Relaxed structures: Ni3Sn4 with In on 2 of 12 Sn sites

The cell and atoms relaxed within their starting symmetry. The learned potential PET-MAD chose the sites of any additives.

The crystal (In2Ni9Sn10), relaxed in r2SCAN:
{"group": "P-1", "cell": {"a": 6.61, "b": 7.125, "c": 8.62, "alpha": 75.03, "beta": 73.75, "gamma": 77.61}, "sites": [["In", "2i", 0.4666, 0.2245, 0.9324], ["Ni", "1f", 0.5, 0, 0.5], ["Ni", "2i", 0.1492, 0.011, 0.0667], ["Ni", "2i", 0.1585, 0.3313, 0.1697], ["Ni", "2i", 0.172, 0.6598, 0.2715], ["Ni", "2i", 0.4872, 0.6746, 0.4033], ["Sn", "2i", 0.1332, 0.5563, 0.5984], ["Sn", "2i", 0.1403, 0.6749, 0.9708], ["Sn", "2i", 0.1963, 0.9883, 0.3642], ["Sn", "2i", 0.2054, 0.1094, 0.7363], ["Sn", "2i", 0.4668, 0.347, 0.2983]]}
